Relaxed surfaces of ReTa7IrNb7O40 (Cm)

Miller indices refer to the conventional cell with roughly a = 14.2 Å, b = 11.4 Å, c = 12.3 Å, beta = 90.2°. A slab's termination, or an adsorbate's site, needn't be the most stable one. Unless it was free, the lattice is the bulk crystal's, which may come from another functional.

A (101) slab (3 Ir, 21 Nb, 120 O, 3 Re and 21 Ta atoms), relaxed in r2SCAN with the first 80 atoms held:
168
Lattice="11.409 0 0 0 18.8859 0 0 0 28.8162" pbc="T T F"
O 2.846 4.081 11.692
O 8.563 4.081 11.692
O 4.355 17.107 11.734
O 7.054 17.107 11.734
O 1.471 12.172 11.755
O 9.938 12.172 11.755
O 1.363 17.034 11.812
O 10.046 17.034 11.812
Nb 2.76 10.573 11.904
Nb 8.649 10.573 11.904
O 1.433 9.374 12.088
O 4.271 9.36 12.089
O 7.138 9.36 12.089
O 9.976 9.374 12.088
Ir 0 8.023 12.228
Nb 5.704 8.168 12.271
O 1.508 1.769 12.393
O 9.901 1.769 12.393
O 1.39 6.61 12.409
O 4.346 6.609 12.442
O 7.063 6.609 12.442
O 10.019 6.61 12.409
O 5.704 14.666 12.386
O 4.288 1.772 12.495
O 7.121 1.772 12.495
O 0 14.703 12.501
Ta 2.856 5.627 12.792
Ta 8.553 5.627 12.792
Nb 5.704 16.413 12.947
Nb 0 16.495 13.253
Ta 0 1.355 13.381
Re 5.704 1.381 13.415
O 0 18.436 13.773
O 5.704 18.565 13.751
O 2.907 11.076 13.877
O 8.502 11.076 13.877
O 0 8.206 14.165
O 5.704 8.264 14.251
O 4.316 16.223 14.321
O 7.093 16.223 14.321
O 1.424 16.111 14.465
O 9.985 16.111 14.465
O 2.89 5.088 14.561
O 8.519 5.088 14.561
O 0 2.328 14.931
O 5.704 2.288 14.897
O 2.915 13.878 15.057
O 8.494 13.878 15.057
Ta 2.907 12.063 15.41
Ta 8.502 12.063 15.41
Nb 2.99 15.823 15.528
Nb 8.419 15.823 15.528
Ta 0 7.655 15.901
Ta 5.704 7.77 16.035
O 1.478 6.687 16.286
O 9.931 6.687 16.286
O 2.859 17.556 16.331
O 8.55 17.556 16.331
O 4.233 6.76 16.394
O 7.176 6.76 16.394
O 1.349 11.695 16.373
O 10.06 11.695 16.373
Nb 2.944 5.162 16.543
Nb 8.465 5.162 16.543
O 4.342 11.622 16.45
O 7.067 11.622 16.45
O 1.433 3.948 16.728
O 9.976 3.948 16.728
O 4.272 3.962 16.727
O 7.137 3.962 16.727
Ir 5.704 2.611 16.867
Nb 0 2.756 16.91
O 4.315 1.198 17.047
O 7.094 1.198 17.047
O 0 9.254 17.025
O 4.196 15.243 17.032
O 7.213 15.243 17.032
O 1.358 1.197 17.08
O 10.051 1.197 17.08
O 5.704 9.292 17.14
O 1.345 13.34 6.783
O 10.064 13.34 6.783
O 0 2.967 7.061
O 5.704 2.975 7.282
O 1.424 10.714 7.483
O 9.985 10.714 7.483
Nb 0 12.592 7.555
O 4.172 11.357 7.721
O 7.237 11.357 7.721
O 4.184 8.401 7.805
O 7.225 8.401 7.805
O 1.463 8.116 8.04
O 9.946 8.116 8.04
Ta 2.899 9.978 8.145
Ta 8.51 9.978 8.145
Ir 5.704 12.119 8.36
O 0 5.606 8.459
O 5.704 5.646 8.454
Ta 5.704 7.551 8.478
Nb 0 3.598 8.63
Re 0 7.41 8.655
Nb 5.704 3.679 8.822
O 2.778 16.507 9.33
O 8.631 16.507 9.33
O 5.704 13.677 9.352
O 0 13.279 9.514
O 1.459 2.902 9.58
O 9.95 2.902 9.58
O 4.238 2.929 9.771
O 7.171 2.929 9.771
O 2.76 10.235 9.93
O 8.649 10.235 9.93
O 5.704 7.877 10.248
O 2.847 0.526 10.341
O 8.562 0.526 10.341
O 0 7.746 10.341
Ta 2.794 17.493 10.748
Ta 8.615 17.493 10.748
Nb 2.751 2.321 10.849
Nb 8.658 2.321 10.849
Ta 5.704 13.076 11.196
Ta 0 13.183 11.339
O 4.232 12.099 11.558
O 7.177 12.099 11.558
O 1.411 15.15 17.098
O 9.998 15.15 17.098
Ta 2.856 0.223 17.445
Ta 8.553 0.223 17.445
Nb 0 10.987 17.684
Nb 5.704 11.134 17.917
Re 0 14.756 18.018
Ta 5.704 14.818 18.052
O 0 13.055 18.449
O 2.757 5.595 18.497
O 8.652 5.595 18.497
O 5.704 12.931 18.514
O 5.704 3.087 18.784
O 0 3.136 18.908
O 1.372 10.539 18.986
O 10.037 10.539 18.986
O 4.318 10.491 19.124
O 7.091 10.491 19.124
O 2.841 0.156 19.345
O 8.568 0.156 19.345
O 0 15.699 19.424
O 5.704 15.843 19.455
Nb 2.802 9.807 20
Nb 8.607 9.807 20
Ta 2.823 5.936 20.254
Ta 8.586 5.936 20.254
O 2.811 7.823 20.341
O 8.598 7.823 20.341
Ta 5.704 3.542 20.502
Ta 0 3.538 20.66
O 4.376 5.056 20.774
O 7.033 5.056 20.774
O 1.33 5.037 20.923
O 10.079 5.037 20.923
Nb 2.864 1.164 21.019
Nb 8.545 1.164 21.019
O 1.358 2.328 21.248
O 10.051 2.328 21.248
O 4.345 2.351 21.155
O 7.064 2.351 21.155
O 2.744 10.523 21.539
O 8.665 10.523 21.539
O 2.905 0.086 22.325
O 8.504 0.086 22.325

A (010) slab (2 Ir, 14 Nb, 80 O, 2 Re and 14 Ta atoms), relaxed in r2SCAN with the first 72 atoms held:
112
Lattice="12.2913 0 0 0.0966 14.2554 0 0 0 29.3155" pbc="T T F"
O 9.809 0.225 11.805
Nb 11.378 1.176 11.805
O 6.963 1.31 11.805
O 1.105 2.272 11.805
Ir 5.38 2.441 11.805
O 3.681 3.49 11.805
Re 1.968 3.778 11.805
Ta 8.137 6.881 11.805
O 9.968 7.305 11.805
Nb 11.712 8.165 11.805
O 7.114 8.425 11.805
O 1.086 9.289 11.805
Nb 5.556 9.651 11.805
O 3.781 10.626 11.805
Ta 1.974 10.908 11.805
Ta 8.009 14.011 11.805
O 0 0.131 13.194
O 4.59 1.257 13.195
O 10.918 2.495 13.155
O 6.161 3.553 13.238
O 1.53 4.676 13.222
O 0.083 7.08 13.23
O 4.663 8.362 13.164
O 10.976 9.516 13.168
O 6.201 10.67 13.239
O 7.745 5.884 13.277
O 1.499 11.868 13.314
O 7.664 13.027 13.284
Nb 0.745 13.292 14.52
Nb 6.809 4.58 14.566
O 5.264 5.824 14.62
Ta 10.481 10.532 14.603
O 8.676 10.792 14.603
O 11.405 12.134 14.595
Ta 4.235 0.264 14.662
Ta 10.432 3.404 14.713
O 8.628 3.665 14.713
O 11.356 5.006 14.72
O 2.439 6.946 14.664
Ta 4.283 7.392 14.654
Nb 6.857 11.707 14.75
O 5.312 12.952 14.696
O 2.487 14.074 14.651
Nb 0.696 6.165 14.795
O 1.451 4.741 16.002
O 7.616 5.899 16.032
O 7.793 13.012 16.039
O 10.928 2.389 16.147
O 6.152 3.542 16.077
O 0.048 7.259 16.122
O 4.638 8.385 16.12
O 6.21 10.681 16.077
O 1.578 11.803 16.094
O 0.131 14.207 16.086
O 4.614 1.235 16.152
O 10.966 9.622 16.161
O 9.92 0.178 17.51
Nb 11.663 1.037 17.51
O 7.066 1.297 17.51
O 1.038 2.161 17.51
Nb 5.508 2.523 17.51
O 3.733 3.498 17.51
Ta 1.925 3.78 17.51
Ta 7.96 6.883 17.51
O 9.857 7.353 17.51
Nb 11.427 8.303 17.51
O 7.011 8.437 17.51
O 1.153 9.4 17.51
Ir 5.429 9.569 17.51
O 3.729 10.618 17.51
Re 2.016 10.905 17.51
Ta 8.185 14.009 17.51
O 6.651 11.656 7.376
O 4.962 0.816 7.571
O 10.743 9.506 7.667
O 11.801 12.275 8.48
O 2.315 13.989 8.514
Ta 10.554 10.65 8.937
Ta 4.207 0.159 8.972
O 8.69 11.02 9.142
Nb 6.848 11.675 9.057
Nb 0.754 13.37 9.251
O 5.209 12.846 9.405
O 12.043 0.561 10.122
O 5.93 10.247 10.108
O 7.688 13.158 10.246
O 4.513 1.349 10.37
O 1.557 4.641 10.417
O 7.687 5.893 10.432
O 0.078 7.27 10.483
O 11.119 9.856 10.482
O 1.45 12.201 10.493
O 0.03 0.142 18.833
O 11.071 2.728 18.834
O 1.401 5.073 18.823
O 4.561 8.477 18.945
O 1.606 11.769 18.899
O 7.735 13.021 18.883
O 7.64 6.03 19.07
O 5.882 3.119 19.207
O 12.091 7.689 19.193
O 5.161 5.719 19.91
Nb 0.705 6.243 20.064
O 8.642 3.892 20.174
Nb 6.799 4.547 20.258
Ta 4.255 7.287 20.343
Ta 10.506 3.522 20.378
O 11.753 5.147 20.836
O 2.267 6.861 20.801
O 10.695 2.378 21.649
O 5.01 7.944 21.744
O 6.603 4.528 21.939

A (101) slab (3 Ir, 21 Nb, 120 O, 3 Re and 21 Ta atoms), relaxed in r2SCAN with the first 73 atoms held:
168
Lattice="11.409 0 0 0 18.8859 0 0 0 29.8702" pbc="T T F"
Re 0 6.792 11.626
O 5.704 4.962 11.985
O 0 5.091 11.963
O 2.797 16.487 12.089
O 8.612 16.487 12.089
O 5.704 13.618 12.377
O 1.388 2.749 12.533
O 10.021 2.749 12.533
O 0 13.676 12.463
O 4.28 2.637 12.677
O 7.129 2.637 12.677
O 2.814 10.499 12.773
O 8.595 10.499 12.773
O 0 7.699 13.108
O 5.704 7.74 13.142
O 2.79 0.404 13.268
O 8.619 0.404 13.268
Ta 2.797 17.475 13.622
Ta 8.612 17.475 13.622
Nb 2.715 2.349 13.74
Nb 8.694 2.349 13.74
Ta 5.704 13.067 14.113
Ta 0 13.182 14.247
O 2.846 4.081 14.543
O 8.563 4.081 14.543
O 4.226 12.099 14.498
O 7.183 12.099 14.498
O 1.471 12.172 14.605
O 9.938 12.172 14.605
O 4.355 17.107 14.585
O 7.054 17.107 14.585
O 1.363 17.034 14.662
O 10.046 17.034 14.662
Nb 2.76 10.573 14.755
Nb 8.649 10.573 14.755
O 1.433 9.374 14.939
O 4.271 9.36 14.939
O 7.138 9.36 14.939
O 9.976 9.374 14.939
Ir 0 8.023 15.079
Nb 5.704 8.168 15.121
O 1.508 1.769 15.244
O 9.901 1.769 15.244
O 5.704 14.666 15.237
O 4.288 1.772 15.346
O 7.121 1.772 15.346
O 1.39 6.61 15.259
O 4.346 6.609 15.292
O 7.063 6.609 15.292
O 10.019 6.61 15.259
O 0 14.703 15.352
Ta 2.856 5.627 15.642
Ta 8.553 5.627 15.642
Nb 5.704 16.413 15.798
Nb 0 16.495 16.104
Ta 0 1.355 16.232
Re 5.704 1.381 16.265
O 0 18.436 16.624
O 5.704 18.565 16.602
O 2.907 11.076 16.728
O 8.502 11.076 16.728
O 0 8.206 17.016
O 5.704 8.264 17.102
O 4.316 16.223 17.172
O 7.093 16.223 17.172
O 1.424 16.111 17.316
O 9.985 16.111 17.316
O 2.89 5.088 17.411
O 8.519 5.088 17.411
O 5.704 2.288 17.747
O 0 2.328 17.781
O 2.915 13.878 17.907
O 8.494 13.878 17.907
O 2.961 3.203 7.517
O 8.448 3.203 7.517
O 0 18.865 7.725
O 5.704 0.116 7.82
O 4.211 8.192 7.896
O 7.198 8.192 7.896
O 2.604 5.967 8.577
O 8.805 5.967 8.577
Ta 2.87 4.099 8.978
Ta 8.539 4.099 8.978
Nb 3.164 7.72 9.141
Nb 8.245 7.72 9.141
Ta 0 18.326 9.355
Ta 5.704 18.499 9.458
O 1.533 17.263 9.612
O 9.876 17.263 9.612
O 4.191 17.361 9.704
O 7.218 17.361 9.704
O 2.628 9.497 9.847
O 8.781 9.497 9.847
O 1.334 3.483 9.927
O 10.075 3.483 9.927
O 4.351 3.634 10.059
O 7.058 3.634 10.059
O 1.421 14.661 10.069
O 9.988 14.661 10.069
Nb 2.941 16.001 10.235
Nb 8.468 16.001 10.235
O 4.238 14.717 10.298
O 7.171 14.717 10.298
Ir 5.704 13.369 10.477
O 0 1.003 10.577
O 5.704 1.157 10.623
O 4.23 7.167 10.617
O 7.179 7.167 10.617
O 1.315 12.029 10.561
O 4.285 11.96 10.608
O 7.124 11.96 10.608
O 10.094 12.029 10.561
Nb 0 13.564 10.595
O 1.391 7.209 10.7
O 10.018 7.209 10.7
Ta 2.792 10.993 10.964
Ta 8.617 10.993 10.964
Nb 0 2.794 11.065
Nb 5.704 2.956 11.317
Ta 5.704 6.717 11.642
Ta 2.992 12.083 18.249
Ta 8.417 12.083 18.249
Nb 3.029 15.857 18.452
Nb 8.38 15.857 18.452
Ta 0 7.744 18.792
Ta 5.704 7.733 18.924
O 1.475 6.755 19.155
O 9.934 6.755 19.155
O 4.39 11.665 19.224
O 7.019 11.665 19.224
Nb 2.925 5.192 19.289
Nb 8.484 5.192 19.289
O 1.401 11.587 19.288
O 10.008 11.587 19.288
O 2.686 17.55 19.257
O 8.723 17.55 19.257
O 4.183 6.722 19.419
O 7.226 6.722 19.419
Ir 5.704 2.612 19.632
O 4.23 3.979 19.59
O 7.179 3.979 19.59
O 4.291 1.255 19.744
O 7.118 1.255 19.744
Nb 0 2.755 19.652
O 1.402 4.14 19.842
O 10.007 4.14 19.842
O 5.704 9.227 19.859
O 4.137 15.286 19.872
O 7.272 15.286 19.872
O 0 9.251 20.116
O 1.378 14.878 20.122
O 10.031 14.878 20.122
O 1.314 1.487 20.172
O 10.095 1.487 20.172
Ta 2.832 0.293 20.32
Ta 8.577 0.293 20.32
Nb 0 11.093 20.284
Ta 5.704 14.826 20.918
Nb 5.704 11.056 21.034
Re 0 14.48 21.064
O 5.704 13.048 21.375
O 0 12.691 21.501
O 4.273 10.559 21.929
O 7.136 10.559 21.929
O 3.006 18.783 21.988
O 8.403 18.783 21.988
O 5.704 15.759 22.368
O 0 15.412 22.462

A (001) slab (1 Ir, 7 Nb, 40 O, 1 Re and 7 Ta atoms), relaxed in r2SCAN with the first 24 atoms held:
56
Lattice="9.1295 0 0 2.0007 8.9076 0 0 0 28.5084" pbc="T T F"
Nb 9.358 3.719 11.836
Nb 5.679 8.316 11.836
O 4.506 3.606 12.012
O 10.08 8.067 12.115
O 7.408 4.035 12.634
O 5.56 6.343 12.634
O 9.141 1.893 12.763
O 3.85 8.504 12.763
Ta 5.714 4.573 12.971
Ta 0.15 0.12 13.148
O 9.971 4.397 13.66
O 6.476 8.765 13.66
O 5.338 4.272 14.865
O 10.939 8.755 14.977
Ta 4.669 0.013 15.467
Ta 1.035 4.552 15.467
O 4.402 1.795 15.959
O 2.717 3.902 15.959
O 10.059 6.305 15.97
O 8.356 8.433 15.97
O 8.905 3.553 16.38
Nb 4.587 3.671 16.428
O 5.418 7.909 16.38
Nb 10.259 8.21 16.714
O 7.473 2.36 7.645
O 3.94 6.774 7.645
Ta 7.1 1.985 9.286
Ta 3.493 6.492 9.286
O 7.135 0.09 9.567
O 5.347 2.552 9.626
O 3.662 4.658 9.626
O 1.652 6.941 9.567
O 8.392 2.875 10.396
O 4.645 7.558 10.396
Ir 3.67 2.937 10.463
Nb 9.211 7.371 10.587
O 9.151 5.511 11.142
O 7.382 7.721 11.142
O 3.667 1.135 11.25
O 1.911 3.329 11.25
O 6.282 3.206 17.37
O 4.504 5.426 17.37
O 8.11 1.034 17.588
O 2.787 7.687 17.588
Nb 8.029 2.924 17.894
Nb 4.612 7.193 17.894
O 9.184 7.35 18.223
O 3.652 2.923 18.37
O 2.648 0.278 18.811
O 0.852 2.523 18.811
O 8.09 4.465 19.043
O 6.129 6.915 19.043
Re 2.468 1.975 19.236
Ta 7.981 6.387 19.303
O 2.707 2.166 20.899
O 8.397 6.72 20.94

A (110) slab (2 Ir, 14 Nb, 80 O, 2 Re and 14 Ta atoms), relaxed in r2SCAN with the first 65 atoms held:
112
Lattice="9.1295 0 0 -0.065 12.2911 0 0 0 34.3366" pbc="T T F"
Ta 2.15 8.051 11.758
O 0.164 4.567 11.893
O 4.792 1.459 12.03
O 5.654 6.095 12.719
O 1.083 12.284 12.746
O 6.403 10.855 13.445
O 2.012 7.659 13.53
Re 4.606 1.895 13.697
Ta -0.008 4.186 13.663
O 0.344 2.344 13.949
O 4.821 3.61 13.877
O 3.022 1.449 14.242
O 7.429 4.533 14.187
Nb 0.881 0.604 14.54
Ir 5.631 5.314 14.532
O 5.786 1.039 14.638
O 1.233 5.174 14.616
O 8.266 12.238 14.892
O 3.864 6.085 14.956
O 6.506 6.901 15.239
O 1.776 11.269 15.205
Nb 6.588 11.317 15.323
Nb 2.23 6.724 15.351
O 4.717 10.846 15.552
O 0.279 7.521 15.671
O 7.338 9.751 15.917
O 2.843 8.546 16.038
Ta 7.715 7.856 16.211
Ta 3.036 10.352 16.2
O 1.235 1.361 16.372
O 5.692 4.523 16.358
O 6.531 12.229 17.06
O 2.099 6.067 17.179
O 7.561 7.511 17.979
O 2.93 10.847 17.955
Ta 1.04 1.834 18.149
Ta 5.553 4.167 18.122
O 1.25 3.643 18.326
O 5.917 2.326 18.393
O 8.48 1.351 18.727
O 3.862 4.538 18.679
Nb 6.618 0.586 18.779
Nb 2.002 5.422 18.935
O 6.75 5.155 19.129
O 2.309 0.953 19.161
O 0.308 6.057 19.417
O 4.864 12.255 19.429
O 7.419 11.251 19.561
O 2.951 6.985 19.701
Nb 7.68 6.705 19.949
Nb 3.13 11.583 19.863
O 5.851 7.631 20.14
O 1.227 10.838 20.083
O 8.476 8.528 20.406
O 3.81 9.844 20.4
Ta 8.67 10.333 20.568
Ta 4.151 8.014 20.665
O 2.164 4.529 20.8
O 6.793 1.421 20.938
O 7.655 6.057 21.626
O 3.084 12.246 21.653
O 4.012 7.621 22.437
O 8.404 10.818 22.353
Re 6.607 1.858 22.605
Ta 1.993 4.149 22.57
O 8.348 1.579 7.336
O 3.83 4.463 7.312
O 4.437 0.013 7.993
O 8.961 6.327 8.292
Ta 8.176 1.873 9.043
Ta 3.603 4.265 9.031
O 8.414 3.713 9.352
O 1.86 4.756 9.442
Nb 4.613 0.641 9.55
O 3.865 2.448 9.492
O 6.448 1.376 9.562
Nb 0.034 5.494 9.781
O 4.802 5.462 9.942
O 0.31 0.74 9.974
O 2.795 12.197 10.421
O 7.389 6.195 10.529
O 5.416 11.36 10.622
O 0.993 6.986 10.852
Nb 5.708 6.732 11.031
Nb 1.147 11.684 10.968
O 8.331 10.843 11.064
O 3.859 7.701 11.203
O 6.356 8.627 11.253
O 1.697 9.837 11.343
Ta 6.634 10.418 11.568
O 6.69 3.616 22.747
O 0.262 4.444 23.045
O 2.463 2.372 23.129
O 4.98 1.415 23.171
Nb 3.063 0.573 23.388
Ir 7.635 5.308 23.412
O 7.774 0.894 23.532
O 3.156 5.271 23.492
O 1.296 -0.001 24.022
O 5.841 6.068 24.009
Nb 8.724 11.301 24.123
O 8.667 6.796 24.166
Nb 4.219 6.891 24.16
O 3.967 11.594 24.472
O 0.349 9.708 24.709
O 4.92 8.61 24.83
O 7.041 11.039 25.018
O 2.519 7.302 25.086
Ta 0.672 7.812 25.213
Ta 5.228 10.419 25.334
O 0.183 7.622 26.856
O 4.931 10.543 27.02
